Relaxed structures from a DFT study of Cl substituting for Al at the Σ3 (111)[1-10] symmetric tilt grain boundary in CsCl-type IrAl

They can include metastable forms and reference structures, such as a clean host or a free molecule. Learned potentials proposed many of the starting structures, and made any amorphous part.

A periodic cell (Al63ClIr64), relaxed in r2SCAN:
128
Lattice="11.9744 0 0 0 11.9744 0 0 0 11.9744" pbc="T T T"
Ir 6.006 0.001 0.002
Ir 8.961 0.001 0.002
Ir 6.006 2.992 0.002
Ir 8.96 2.992 0.002
Ir 0.001 6.004 0.002
Ir 2.991 6.004 0.002
Ir 5.988 5.988 0.001
Ir 8.979 5.988 0.001
Ir 0.001 8.964 0.002
Ir 2.991 8.964 0.002
Ir 5.987 8.979 0.001
Ir 8.979 8.979 0.001
Cl 1.496 1.497 1.497
Al 4.467 1.497 1.496
Al 7.483 1.497 1.497
Al 10.499 1.496 1.498
Al 1.496 4.463 1.497
Al 4.484 4.484 1.497
Al 7.483 4.487 1.497
Al 10.483 4.484 1.497
Al 1.496 7.484 1.497
Al 4.485 7.484 1.497
Al 7.483 7.484 1.497
Al 10.481 7.484 1.497
Al 1.496 10.505 1.497
Al 4.484 10.483 1.497
Al 7.483 10.48 1.497
Al 10.483 10.483 1.497
Ir 6.006 0.002 2.992
Ir 8.961 0.001 2.992
Ir 6.005 2.992 2.992
Ir 8.96 2.992 2.992
Ir 0.001 6.004 2.992
Ir 2.991 6.004 2.992
Ir 5.987 5.988 2.993
Ir 8.979 5.989 2.993
Ir 0.001 8.964 2.992
Ir 2.991 8.963 2.992
Ir 5.987 8.979 2.993
Ir 8.979 8.98 2.993
Ir 3.065 3.058 3.068
Ir 11.902 3.058 3.068
Ir 3.064 11.911 3.067
Ir 11.901 11.91 3.067
Al 1.495 1.497 4.469
Al 4.49 1.497 4.491
Al 7.483 1.497 4.487
Al 10.476 1.497 4.491
Al 1.496 4.485 4.487
Al 4.491 4.492 4.492
Al 7.483 4.487 4.486
Al 10.475 4.492 4.492
Al 1.496 7.484 4.487
Al 4.484 7.484 4.485
Al 7.483 7.484 4.487
Al 10.482 7.484 4.485
Al 1.496 10.483 4.486
Al 4.49 10.476 4.492
Al 7.483 10.481 4.486
Al 10.476 10.476 4.492
Ir 0 0.001 6.007
Ir 2.991 0.002 6.008
Ir 5.988 0 5.989
Ir 8.978 0 5.989
Ir 0 2.992 6.007
Ir 2.991 2.992 6.007
Ir 5.988 2.994 5.989
Ir 8.978 2.994 5.989
Ir -0.001 5.989 5.988
Ir 2.992 5.988 5.988
Ir 5.986 5.987 5.987
Ir 8.98 5.987 5.987
Ir 0 8.979 5.988
Ir 2.992 8.979 5.988
Ir 5.986 8.98 5.987
Ir 8.98 8.98 5.987
Al 1.496 1.497 7.484
Al 4.487 1.497 7.484
Al 7.483 1.497 7.484
Al 10.48 1.497 7.484
Al 1.496 4.488 7.484
Al 4.485 4.487 7.484
Al 7.483 4.49 7.484
Al 10.481 4.487 7.485
Al 1.496 7.484 7.484
Al 4.486 7.484 7.484
Al 7.483 7.484 7.484
Al 10.48 7.484 7.484
Al 1.496 10.48 7.484
Al 4.485 10.481 7.484
Al 7.483 10.478 7.484
Al 10.481 10.481 7.484
Ir 0.001 0.001 8.961
Ir 2.992 0.001 8.961
Ir 5.988 0 8.979
Ir 8.978 0 8.979
Ir 0.001 2.992 8.961
Ir 2.991 2.992 8.961
Ir 5.988 2.994 8.979
Ir 8.978 2.994 8.98
Ir 0 5.989 8.98
Ir 2.992 5.988 8.98
Ir 5.986 5.987 8.981
Ir 8.98 5.987 8.981
Ir 0 8.979 8.98
Ir 2.992 8.979 8.98
Ir 5.986 8.98 8.981
Ir 8.98 8.98 8.981
Al 1.496 1.496 10.499
Al 4.49 1.497 10.477
Al 7.483 1.496 10.481
Al 10.476 1.497 10.477
Al 1.496 4.485 10.482
Al 4.491 4.492 10.476
Al 7.483 4.487 10.483
Al 10.476 4.491 10.477
Al 1.496 7.484 10.482
Al 4.484 7.484 10.483
Al 7.483 7.484 10.481
Al 10.482 7.484 10.483
Al 1.496 10.482 10.482
Al 4.491 10.476 10.476
Al 7.483 10.481 10.483
Al 10.475 10.476 10.476
Ir 3.065 3.058 11.901
Ir 11.902 3.057 11.901
Ir 3.065 11.91 11.9
Ir 11.901 11.91 11.901

A periodic cell (Al63ClIr64), relaxed in r2SCAN with the first 20 atoms held:
128
Lattice="8.4672 0 0 4.2336 7.3328 0 0 0 28.9184" pbc="T T T"
Al 3.175 0.611 0
Al 7.409 0.611 0
Al 5.292 4.277 0
Al 9.526 4.277 0
Ir 3.175 3.055 1.289
Ir 7.409 3.055 1.289
Ir 5.292 6.722 1.289
Ir 9.526 6.722 1.289
Al 1.058 1.833 1.959
Al 5.292 1.833 1.959
Al 3.175 5.5 1.959
Al 7.409 5.5 1.959
Al 1.058 1.833 26.959
Al 5.292 1.833 26.959
Al 3.175 5.5 26.959
Al 7.409 5.5 26.959
Ir 3.175 3.055 27.63
Ir 7.409 3.055 27.63
Ir 5.292 6.722 27.63
Ir 9.526 6.722 27.63
Ir 3.175 0.611 2.961
Ir 7.409 0.611 2.962
Ir 5.292 4.278 2.961
Ir 9.526 4.278 2.962
Al 3.176 3.056 3.777
Al 7.41 3.056 3.777
Al 5.293 6.722 3.778
Al 9.527 6.722 3.778
Ir 1.059 1.834 4.649
Ir 5.293 1.834 4.65
Ir 3.176 5.5 4.652
Ir 7.41 5.5 4.651
Al 3.177 0.612 5.475
Al 7.41 0.612 5.479
Al 5.293 4.279 5.479
Al 9.527 4.279 5.479
Ir 3.177 3.057 6.36
Ir 7.41 3.057 6.361
Ir 5.294 6.723 6.362
Ir 9.527 6.723 6.362
Al 1.06 1.835 7.206
Al 5.295 1.835 7.211
Al 3.177 5.502 7.217
Al 7.411 5.501 7.214
Ir 3.178 0.612 8.057
Ir 7.412 0.612 8.063
Ir 5.294 4.28 8.064
Ir 9.528 4.28 8.063
Al 3.179 3.061 8.939
Al 7.411 3.057 8.943
Al 5.294 6.722 8.951
Al 9.531 6.723 8.953
Ir 5.298 1.836 9.771
Ir 9.526 1.836 9.762
Ir 7.414 5.498 9.779
Ir 11.644 5.508 9.779
Al 3.178 0.601 10.624
Al 7.408 0.612 10.656
Al 5.296 4.288 10.664
Al 9.533 4.287 10.662
Ir 3.185 3.066 11.423
Ir 7.412 3.064 11.455
Ir 5.281 6.722 11.469
Ir 9.539 6.722 11.474
Al 9.506 1.852 12.399
Al 5.329 1.859 12.458
Al 3.174 5.469 12.514
Al 7.402 5.508 12.48
Ir 3.21 0.607 13.079
Ir 7.431 0.608 13.153
Ir 5.354 4.312 13.192
Ir 9.443 4.322 13.185
Cl 2.918 2.488 14.459
Al 7.386 2.991 14.459
Al 5.269 6.729 14.459
Al 9.542 6.78 14.459
Ir 5.353 4.312 15.727
Ir 9.442 4.322 15.733
Ir 3.21 0.608 15.84
Ir 7.431 0.608 15.766
Al 3.174 5.469 16.405
Al 7.402 5.508 16.439
Al 5.329 1.859 16.46
Al 9.506 1.852 16.519
Ir 5.281 6.722 17.449
Ir 9.539 6.722 17.445
Ir 3.185 3.065 17.495
Ir 7.412 3.064 17.463
Al 3.178 0.601 18.295
Al 7.408 0.612 18.262
Al 5.296 4.288 18.254
Al 9.533 4.287 18.256
Ir 5.299 1.835 19.148
Ir 7.414 5.498 19.139
Ir 11.645 5.508 19.139
Ir 9.526 1.836 19.156
Al 3.179 3.061 19.98
Al 7.411 3.057 19.976
Al 5.294 6.722 19.967
Al 9.531 6.723 19.966
Ir 3.178 0.612 20.861
Ir 7.412 0.612 20.855
Ir 5.294 4.28 20.855
Ir 9.528 4.28 20.856
Al 1.06 1.835 21.713
Al 5.296 1.835 21.707
Al 3.177 5.502 21.702
Al 7.411 5.501 21.705
Ir 3.178 3.057 22.558
Ir 7.41 3.057 22.558
Ir 5.294 6.723 22.557
Ir 9.527 6.723 22.556
Al 3.177 0.612 23.444
Al 7.41 0.612 23.439
Al 5.293 4.279 23.44
Al 9.527 4.279 23.44
Ir 1.059 1.834 24.27
Ir 5.293 1.834 24.269
Ir 3.176 5.5 24.267
Ir 7.41 5.5 24.268
Al 3.176 3.056 25.142
Al 7.41 3.056 25.142
Al 5.293 6.722 25.141
Al 9.527 6.722 25.141
Ir 3.175 0.611 25.958
Ir 7.409 0.611 25.957
Ir 5.292 4.278 25.957
Ir 9.526 4.278 25.957

A periodic cell (Al63ClIr64), relaxed in r2SCAN with the first 20 atoms held:
128
Lattice="8.4672 0 0 4.2336 7.3328 0 0 0 28.9184" pbc="T T T"
Al 3.175 0.611 0
Al 7.409 0.611 0
Al 5.292 4.277 0
Al 9.526 4.277 0
Ir 3.175 3.055 1.289
Ir 7.409 3.055 1.289
Ir 5.292 6.722 1.289
Ir 9.526 6.722 1.289
Al 1.058 1.833 1.959
Al 5.292 1.833 1.959
Al 3.175 5.5 1.959
Al 7.409 5.5 1.959
Al 1.058 1.833 26.959
Al 5.292 1.833 26.959
Al 3.175 5.5 26.959
Al 7.409 5.5 26.959
Ir 3.175 3.055 27.63
Ir 7.409 3.055 27.63
Ir 5.292 6.722 27.63
Ir 9.526 6.722 27.63
Ir 3.175 0.611 2.961
Ir 7.409 0.612 2.961
Ir 5.292 4.278 2.96
Ir 9.526 4.277 2.961
Al 3.176 3.056 3.779
Al 7.41 3.056 3.779
Al 5.293 6.722 3.779
Al 9.526 6.722 3.78
Ir 5.293 1.836 4.649
Ir 3.178 5.5 4.649
Ir 7.408 5.5 4.649
Ir 1.059 1.834 4.653
Al 3.178 0.612 5.479
Al 7.41 0.612 5.479
Al 5.294 4.279 5.483
Al 9.527 4.28 5.479
Ir 3.177 3.057 6.361
Ir 7.411 3.057 6.361
Ir 5.294 6.723 6.361
Ir 9.528 6.723 6.355
Al 1.061 1.835 7.229
Al 5.295 1.834 7.216
Al 3.177 5.502 7.216
Al 7.412 5.502 7.216
Ir 3.187 0.608 8.054
Ir 7.403 0.608 8.053
Ir 5.295 4.279 8.074
Ir 9.529 4.289 8.054
Al 3.179 3.058 8.95
Al 7.412 3.058 8.95
Al 5.295 6.724 8.95
Al 9.529 6.724 8.964
Ir 1.063 1.836 9.744
Ir 5.296 1.817 9.778
Ir 7.429 5.512 9.778
Ir 11.63 5.511 9.778
Al 3.151 0.63 10.642
Al 7.441 0.63 10.639
Al 9.53 4.247 10.642
Al 5.296 4.28 10.666
Ir 3.212 3.077 11.44
Ir 7.381 3.076 11.439
Ir 5.296 6.687 11.439
Ir 9.531 6.725 11.511
Al 5.295 1.844 12.479
Al 3.186 5.498 12.479
Al 7.404 5.497 12.479
Ir 3.182 0.611 13.126
Ir 7.414 0.615 13.124
Ir 9.529 4.283 13.126
Ir 5.295 4.279 13.171
Cl 1.057 1.832 13.276
Al 9.529 6.723 14.326
Al 3.333 3.147 14.608
Al 7.26 3.152 14.611
Al 5.302 6.545 14.611
Ir 3.172 0.614 15.752
Ir 7.411 0.612 15.751
Ir 5.294 4.279 15.844
Ir 9.527 4.274 15.752
Al 5.293 1.806 16.444
Al 7.436 5.516 16.444
Al 11.619 5.514 16.443
Al 1.059 1.834 16.454
Ir 3.172 3.054 17.448
Ir 7.416 3.054 17.447
Ir 5.294 6.728 17.447
Ir 9.528 6.723 17.461
Al 3.174 0.615 18.255
Al 7.414 0.614 18.254
Al 5.294 4.278 18.297
Al 9.528 4.274 18.255
Ir 1.06 1.834 19.142
Ir 5.294 1.835 19.141
Ir 3.178 5.5 19.141
Ir 7.411 5.501 19.141
Al 3.175 3.055 19.968
Al 7.412 3.055 19.968
Al 5.294 6.725 19.968
Al 9.528 6.723 19.968
Ir 3.178 0.611 20.852
Ir 7.409 0.611 20.852
Ir 5.294 4.279 20.862
Ir 9.527 4.28 20.852
Al 1.06 1.834 21.702
Al 5.294 1.833 21.703
Al 3.175 5.501 21.703
Al 7.412 5.501 21.704
Ir 3.176 3.056 22.555
Ir 7.41 3.056 22.555
Ir 5.293 6.723 22.555
Ir 9.527 6.723 22.555
Al 3.176 0.612 23.438
Al 7.41 0.612 23.437
Al 5.293 4.278 23.442
Al 9.527 4.278 23.438
Ir 1.059 1.834 24.266
Ir 5.293 1.834 24.267
Ir 3.176 5.5 24.267
Ir 7.41 5.5 24.267
Al 3.176 3.056 25.14
Al 7.41 3.056 25.14
Al 5.293 6.722 25.14
Al 9.526 6.722 25.14
Ir 3.175 0.611 25.955
Ir 7.409 0.611 25.955
Ir 5.292 4.277 25.957
Ir 9.526 4.278 25.955

A periodic cell (Al63ClIr64), relaxed in r2SCAN with the first 20 atoms held:
128
Lattice="8.4672 0 0 4.2336 7.3328 0 0 0 28.9184" pbc="T T T"
Al 3.175 0.611 0
Al 7.409 0.611 0
Al 5.292 4.277 0
Al 9.526 4.277 0
Ir 3.175 3.055 1.289
Ir 7.409 3.055 1.289
Ir 5.292 6.722 1.289
Ir 9.526 6.722 1.289
Al 1.058 1.833 1.959
Al 5.292 1.833 1.959
Al 3.175 5.5 1.959
Al 7.409 5.5 1.959
Al 1.058 1.833 26.959
Al 5.292 1.833 26.959
Al 3.175 5.5 26.959
Al 7.409 5.5 26.959
Ir 3.175 3.055 27.63
Ir 7.409 3.055 27.63
Ir 5.292 6.722 27.63
Ir 9.526 6.722 27.63
Ir 3.175 0.61 2.961
Ir 7.409 0.61 2.962
Ir 5.291 4.278 2.962
Ir 9.525 4.278 2.962
Al 3.175 3.056 3.777
Al 7.41 3.056 3.777
Al 5.292 6.722 3.779
Al 9.526 6.721 3.778
Ir 5.293 1.834 4.649
Ir 1.059 1.834 4.65
Ir 3.176 5.5 4.652
Ir 7.409 5.5 4.651
Al 3.176 0.611 5.475
Al 7.411 0.611 5.479
Al 5.293 4.279 5.479
Al 9.527 4.278 5.479
Ir 3.177 3.056 6.361
Ir 7.411 3.057 6.361
Ir 5.294 6.723 6.363
Ir 9.527 6.722 6.362
Al 1.059 1.834 7.212
Al 5.295 1.835 7.205
Al 3.178 5.501 7.217
Al 7.411 5.5 7.214
Ir 3.178 0.611 8.058
Ir 7.411 0.611 8.064
Ir 5.295 4.279 8.063
Ir 9.529 4.28 8.065
Al 3.177 3.061 8.939
Al 7.413 3.056 8.943
Al 5.293 6.723 8.953
Al 9.53 6.721 8.951
Ir 1.058 1.834 9.771
Ir 5.298 1.835 9.761
Ir 3.181 5.507 9.78
Ir 7.41 5.498 9.78
Al 3.181 0.601 10.625
Al 7.418 0.611 10.656
Al 5.291 4.286 10.662
Al 9.527 4.287 10.664
Ir 3.171 3.064 11.424
Ir 7.413 3.062 11.456
Ir 5.287 6.721 11.475
Ir 9.545 6.721 11.47
Al 5.318 1.851 12.392
Al 9.497 1.859 12.467
Al 3.185 5.468 12.514
Al 7.426 5.506 12.48
Ir 3.142 0.603 13.081
Ir 7.392 0.607 13.154
Ir 5.384 4.322 13.184
Ir 9.476 4.31 13.191
Cl 3.511 2.479 14.459
Al 7.451 2.991 14.459
Al 9.569 6.718 14.459
Al 5.293 6.781 14.459
Ir 5.384 4.322 15.735
Ir 9.476 4.31 15.728
Ir 3.142 0.603 15.838
Ir 7.392 0.607 15.765
Al 3.185 5.468 16.405
Al 7.426 5.506 16.438
Al 5.318 1.851 16.527
Al 9.497 1.859 16.451
Ir 5.287 6.721 17.444
Ir 9.545 6.721 17.449
Ir 3.171 3.064 17.495
Ir 7.413 3.062 17.463
Al 3.181 0.601 18.294
Al 7.418 0.611 18.262
Al 5.291 4.286 18.256
Al 9.527 4.287 18.255
Ir 1.058 1.834 19.147
Ir 3.18 5.507 19.139
Ir 7.41 5.498 19.139
Ir 5.298 1.835 19.157
Al 3.177 3.06 19.979
Al 7.413 3.056 19.975
Al 5.293 6.723 19.966
Al 9.53 6.721 19.967
Ir 3.178 0.611 20.861
Ir 7.411 0.611 20.855
Ir 5.295 4.279 20.856
Ir 9.529 4.28 20.854
Al 1.059 1.834 21.707
Al 5.295 1.835 21.713
Al 3.178 5.501 21.702
Al 7.411 5.5 21.705
Ir 3.177 3.056 22.558
Ir 7.411 3.057 22.558
Ir 5.294 6.723 22.556
Ir 9.527 6.722 22.556
Al 3.176 0.611 23.443
Al 7.411 0.611 23.44
Al 5.293 4.279 23.44
Al 9.527 4.278 23.44
Ir 1.059 1.834 24.268
Ir 5.293 1.834 24.27
Ir 3.176 5.5 24.267
Ir 7.41 5.5 24.267
Al 3.175 3.056 25.142
Al 7.41 3.056 25.142
Al 5.292 6.722 25.14
Al 9.526 6.721 25.141
Ir 3.175 0.61 25.957
Ir 7.409 0.61 25.956
Ir 5.292 4.278 25.957
Ir 9.525 4.278 25.957

A slab (Al63ClIr64), relaxed in r2SCAN with the first 20 atoms held:
128
Lattice="8.4672 0 0 4.2336 7.3328 0 0 0 40.12" pbc="T T F"
Al 5.289 1.839 17.598
Al 9.523 1.839 17.598
Al 7.406 5.506 17.598
Al 11.639 5.506 17.598
Ir 3.172 3.061 18.259
Ir 7.406 3.061 18.259
Ir 5.289 6.728 18.259
Ir 9.523 6.728 18.259
Al 3.172 0.617 19.563
Al 7.406 0.617 19.563
Al 5.289 4.283 19.563
Al 9.523 4.283 19.563
Ir 3.172 3.061 20.841
Ir 7.406 3.061 20.841
Ir 5.289 6.728 20.841
Ir 9.523 6.728 20.841
Al 5.289 1.839 21.519
Al 9.523 1.839 21.519
Al 7.406 5.506 21.519
Al 11.639 5.506 21.519
Cl 9.523 1.838 5.591
Ir 5.289 4.28 6.478
Ir 3.001 0.715 6.559
Ir 7.578 0.715 6.559
Ir 9.523 4.083 6.558
Al 5.289 1.804 7.058
Al 7.434 5.521 7.06
Al 11.612 5.521 7.06
Ir 9.523 6.726 7.968
Ir 3.171 3.059 8.09
Ir 7.408 3.059 8.09
Ir 5.289 6.729 8.09
Al 3.161 0.623 8.912
Al 7.417 0.623 8.912
Al 5.289 4.283 8.852
Al 9.523 4.269 8.911
Ir 5.289 1.832 9.763
Ir 9.523 1.839 9.796
Ir 7.411 5.508 9.763
Ir 11.634 5.508 9.763
Al 9.523 6.727 10.528
Al 3.171 3.06 10.574
Al 7.408 3.059 10.574
Al 5.289 6.729 10.573
Ir 3.182 0.611 11.492
Ir 7.397 0.611 11.492
Ir 5.289 4.283 11.474
Ir 9.523 4.295 11.492
Al 5.289 1.839 12.32
Al 9.523 1.839 12.306
Al 7.405 5.505 12.32
Al 11.64 5.505 12.32
Ir 3.172 3.061 13.181
Ir 7.406 3.061 13.181
Ir 5.289 6.728 13.181
Ir 9.523 6.728 13.18
Al 3.173 0.616 14.064
Al 7.405 0.616 14.064
Al 5.289 4.284 14.057
Al 9.523 4.285 14.064
Ir 5.289 1.841 14.896
Ir 9.523 1.84 14.892
Ir 7.405 5.505 14.896
Ir 11.64 5.505 14.896
Al 3.172 3.061 15.763
Al 7.407 3.061 15.763
Al 5.289 6.728 15.763
Al 9.523 6.728 15.76
Ir 3.172 0.618 16.586
Ir 7.406 0.618 16.586
Ir 5.289 4.284 16.586
Ir 9.523 4.284 16.586
Ir 3.172 0.617 22.522
Ir 7.406 0.617 22.522
Ir 5.289 4.283 22.522
Ir 9.523 4.283 22.522
Al 3.172 3.059 23.339
Al 7.406 3.059 23.339
Al 5.289 6.726 23.339
Al 9.523 6.726 23.339
Ir 5.289 1.837 24.214
Ir 9.523 1.837 24.214
Ir 7.406 5.504 24.214
Ir 11.639 5.504 24.214
Al 3.172 0.614 25.048
Al 7.406 0.614 25.048
Al 5.289 4.281 25.048
Al 9.523 4.281 25.048
Ir 3.172 3.058 25.925
Ir 7.406 3.058 25.925
Ir 5.289 6.724 25.925
Ir 9.523 6.724 25.925
Al 5.289 1.835 26.792
Al 9.523 1.835 26.792
Al 7.406 5.502 26.792
Al 11.639 5.502 26.792
Ir 3.172 0.612 27.633
Ir 7.406 0.612 27.633
Ir 5.289 4.279 27.633
Ir 9.523 4.279 27.633
Al 3.172 3.056 28.511
Al 7.406 3.056 28.511
Al 5.289 6.723 28.511
Al 9.523 6.723 28.511
Ir 5.289 1.833 29.348
Ir 9.523 1.833 29.348
Ir 7.406 5.499 29.348
Ir 11.639 5.499 29.348
Al 3.172 0.612 30.261
Al 7.406 0.612 30.261
Al 5.289 4.278 30.261
Al 9.523 4.278 30.261
Ir 3.172 3.055 31.019
Ir 7.406 3.055 31.019
Ir 5.289 6.721 31.019
Ir 9.523 6.721 31.019
Al 5.289 1.834 32.159
Al 9.523 1.835 32.159
Al 7.406 5.501 32.159
Al 11.639 5.501 32.16
Ir 3.172 0.613 32.75
Ir 7.406 0.613 32.75
Ir 5.289 4.279 32.75
Ir 9.522 4.279 32.75
Al 3.172 3.054 33.625
Al 7.406 3.053 33.625
Al 5.289 6.72 33.625
Al 9.523 6.72 33.625

A slab (Al63ClIr64), relaxed in r2SCAN with the first 20 atoms held:
128
Lattice="8.4672 0 0 4.2336 7.3328 0 0 0 40.12" pbc="T T F"
Al 5.289 1.839 17.598
Al 9.523 1.839 17.598
Al 7.406 5.506 17.598
Al 11.639 5.506 17.598
Ir 3.172 3.061 18.259
Ir 7.406 3.061 18.259
Ir 5.289 6.728 18.259
Ir 9.523 6.728 18.259
Al 3.172 0.617 19.563
Al 7.406 0.617 19.563
Al 5.289 4.283 19.563
Al 9.523 4.283 19.563
Ir 3.172 3.061 20.841
Ir 7.406 3.061 20.841
Ir 5.289 6.728 20.841
Ir 9.523 6.728 20.841
Al 5.289 1.839 21.519
Al 9.523 1.839 21.519
Al 7.406 5.506 21.519
Al 11.639 5.506 21.519
Cl 4.519 2.275 4.919
Ir 3.123 0.697 6.446
Ir 5.194 4.28 6.446
Ir 7.456 0.587 6.487
Ir 9.471 4.312 6.51
Al 7.362 5.528 7.022
Al 5.337 1.809 7.136
Al 9.502 1.864 7.076
Al 11.607 5.508 7.074
Ir 7.389 3.066 8.045
Ir 5.331 6.702 8.029
Ir 9.508 6.738 8.045
Ir 3.16 3.067 8.089
Al 3.172 0.613 8.87
Al 7.415 0.61 8.875
Al 5.291 4.283 8.87
Al 9.515 4.285 8.89
Ir 5.287 1.839 9.768
Ir 9.522 1.832 9.756
Ir 7.411 5.501 9.762
Ir 11.644 5.508 9.756
Al 3.172 3.06 10.583
Al 7.405 3.058 10.565
Al 5.292 6.725 10.557
Al 9.524 6.728 10.565
Ir 3.174 0.615 11.477
Ir 7.409 0.614 11.475
Ir 5.291 4.282 11.476
Ir 9.524 4.281 11.476
Al 5.291 1.837 12.325
Al 9.523 1.836 12.321
Al 7.407 5.504 12.319
Al 11.641 5.505 12.32
Ir 3.172 3.06 13.177
Ir 7.407 3.059 13.174
Ir 5.291 6.726 13.172
Ir 9.524 6.726 13.174
Al 3.173 0.615 14.06
Al 7.407 0.616 14.059
Al 5.29 4.283 14.06
Al 9.523 4.282 14.06
Ir 5.289 1.839 14.89
Ir 9.523 1.838 14.89
Ir 7.407 5.505 14.889
Ir 11.64 5.505 14.89
Al 3.172 3.061 15.765
Al 7.406 3.061 15.764
Al 5.289 6.727 15.763
Al 9.523 6.727 15.763
Ir 3.172 0.617 16.581
Ir 7.406 0.618 16.581
Ir 5.289 4.284 16.582
Ir 9.523 4.284 16.581
Ir 3.172 0.617 22.523
Ir 7.406 0.617 22.523
Ir 5.289 4.283 22.523
Ir 9.523 4.283 22.523
Al 3.172 3.06 23.343
Al 7.406 3.06 23.337
Al 5.289 6.726 23.337
Al 9.522 6.726 23.337
Ir 5.289 1.838 24.216
Ir 9.522 1.838 24.216
Ir 7.406 5.504 24.217
Ir 11.639 5.505 24.215
Al 3.172 0.618 25.047
Al 7.406 0.615 25.048
Al 5.287 4.28 25.047
Al 9.525 4.28 25.047
Ir 3.172 3.058 25.935
Ir 7.406 3.06 25.925
Ir 5.29 6.724 25.925
Ir 9.521 6.724 25.925
Al 5.287 1.837 26.789
Al 9.525 1.837 26.789
Al 7.406 5.502 26.795
Al 11.639 5.5 26.789
Ir 3.172 0.619 27.634
Ir 7.406 0.613 27.632
Ir 5.284 4.276 27.634
Ir 9.528 4.276 27.634
Al 7.406 3.06 28.498
Al 5.292 6.722 28.499
Al 9.52 6.722 28.498
Al 3.172 3.057 28.57
Ir 5.297 1.829 29.351
Ir 9.515 1.829 29.351
Ir 7.406 5.501 29.363
Ir 11.639 5.511 29.351
Al 3.172 0.618 30.241
Al 5.285 4.276 30.241
Al 9.527 4.277 30.241
Al 7.406 0.612 30.272
Ir 7.406 3.034 31.005
Ir 5.27 6.734 31.008
Ir 9.542 6.734 31.008
Ir 3.172 3.057 31.099
Al 1.081 1.851 32.127
Al 5.264 1.851 32.126
Al 3.172 5.471 32.128
Al 7.406 5.503 32.131
Ir 3.172 0.564 32.695
Ir 5.334 4.306 32.694
Ir 9.478 4.306 32.694
Ir 7.406 0.613 32.788
Al 7.406 3.06 33.575
Al 5.293 6.719 33.577
Al 9.519 6.719 33.577

A slab (Al63ClIr64), relaxed in r2SCAN with the first 20 atoms held:
128
Lattice="8.4672 0 0 4.2336 7.3328 0 0 0 40.12" pbc="T T F"
Al 5.289 1.839 17.598
Al 9.523 1.839 17.598
Al 7.406 5.506 17.598
Al 11.639 5.506 17.598
Ir 3.172 3.061 18.259
Ir 7.406 3.061 18.259
Ir 5.289 6.728 18.259
Ir 9.523 6.728 18.259
Al 3.172 0.617 19.563
Al 7.406 0.617 19.563
Al 5.289 4.283 19.563
Al 9.523 4.283 19.563
Ir 3.172 3.061 20.841
Ir 7.406 3.061 20.841
Ir 5.289 6.728 20.841
Ir 9.523 6.728 20.841
Al 5.289 1.839 21.519
Al 9.523 1.839 21.519
Al 7.406 5.506 21.519
Al 11.639 5.506 21.519
Ir 3.172 0.619 6.492
Ir 7.406 0.619 6.492
Ir 5.289 4.285 6.492
Ir 9.523 4.285 6.492
Al 5.289 1.839 7.068
Al 9.523 1.839 7.068
Al 7.406 5.506 7.068
Al 11.639 5.506 7.068
Ir 3.172 3.062 8.053
Ir 7.406 3.062 8.053
Ir 5.289 6.728 8.053
Ir 9.523 6.728 8.053
Al 3.172 0.617 8.88
Al 7.406 0.617 8.88
Al 5.289 4.283 8.88
Al 9.523 4.283 8.88
Ir 5.289 1.839 9.76
Ir 9.523 1.839 9.76
Ir 7.406 5.506 9.76
Ir 11.639 5.506 9.76
Al 3.172 3.061 10.566
Al 7.406 3.061 10.566
Al 5.289 6.727 10.566
Al 9.523 6.727 10.566
Ir 3.172 0.617 11.478
Ir 7.406 0.617 11.478
Ir 5.289 4.283 11.478
Ir 9.523 4.283 11.478
Al 5.289 1.839 12.32
Al 9.523 1.839 12.32
Al 7.406 5.505 12.32
Al 11.639 5.505 12.32
Ir 3.172 3.061 13.175
Ir 7.406 3.061 13.175
Ir 5.289 6.727 13.175
Ir 9.523 6.727 13.175
Al 3.172 0.617 14.06
Al 7.406 0.617 14.06
Al 5.289 4.283 14.06
Al 9.523 4.283 14.06
Ir 5.289 1.839 14.89
Ir 9.523 1.839 14.89
Ir 7.406 5.506 14.89
Ir 11.639 5.506 14.89
Al 3.172 3.061 15.764
Al 7.406 3.061 15.764
Al 5.289 6.728 15.763
Al 9.523 6.728 15.764
Ir 3.172 0.618 16.581
Ir 7.406 0.618 16.581
Ir 5.289 4.284 16.582
Ir 9.523 4.284 16.581
Ir 3.172 0.618 22.523
Ir 7.406 0.618 22.522
Ir 5.289 4.284 22.523
Ir 9.523 4.284 22.522
Al 3.172 3.061 23.34
Al 7.406 3.062 23.336
Al 5.29 6.727 23.338
Al 9.522 6.727 23.337
Ir 5.29 1.839 24.213
Ir 9.522 1.839 24.215
Ir 7.406 5.506 24.216
Ir 11.64 5.506 24.215
Al 3.172 0.618 25.047
Al 7.407 0.617 25.046
Al 5.288 4.283 25.047
Al 9.524 4.282 25.044
Ir 3.171 3.062 25.931
Ir 7.408 3.064 25.925
Ir 5.291 6.726 25.927
Ir 9.522 6.724 25.925
Al 5.288 1.839 26.777
Al 9.524 1.836 26.789
Al 7.404 5.506 26.794
Al 11.642 5.505 26.789
Ir 3.17 0.62 27.635
Ir 7.406 0.616 27.631
Ir 5.284 4.282 27.635
Ir 9.529 4.278 27.639
Al 3.17 3.062 28.54
Al 7.405 3.063 28.495
Al 5.293 6.724 28.514
Al 9.52 6.726 28.495
Ir 5.291 1.836 29.329
Ir 9.512 1.82 29.36
Ir 7.402 5.507 29.359
Ir 11.649 5.523 29.36
Al 9.511 4.289 30.232
Al 3.174 0.625 30.259
Al 7.416 0.611 30.261
Al 5.282 4.277 30.259
Ir 7.393 3.046 31.001
Ir 3.155 3.071 31.034
Ir 9.529 6.745 31.003
Ir 5.315 6.711 31.065
Al 5.297 1.835 31.999
Al 1.084 1.869 32.127
Al 3.161 5.467 32.128
Al 7.379 5.521 32.198
Ir 9.449 4.327 32.681
Ir 3.178 0.637 32.762
Ir 7.411 0.615 32.766
Ir 5.273 4.27 32.763
Al 7.451 3.026 33.567
Al 5.258 6.744 33.622
Al 9.574 6.704 33.568
Cl 4.059 2.554 34.334
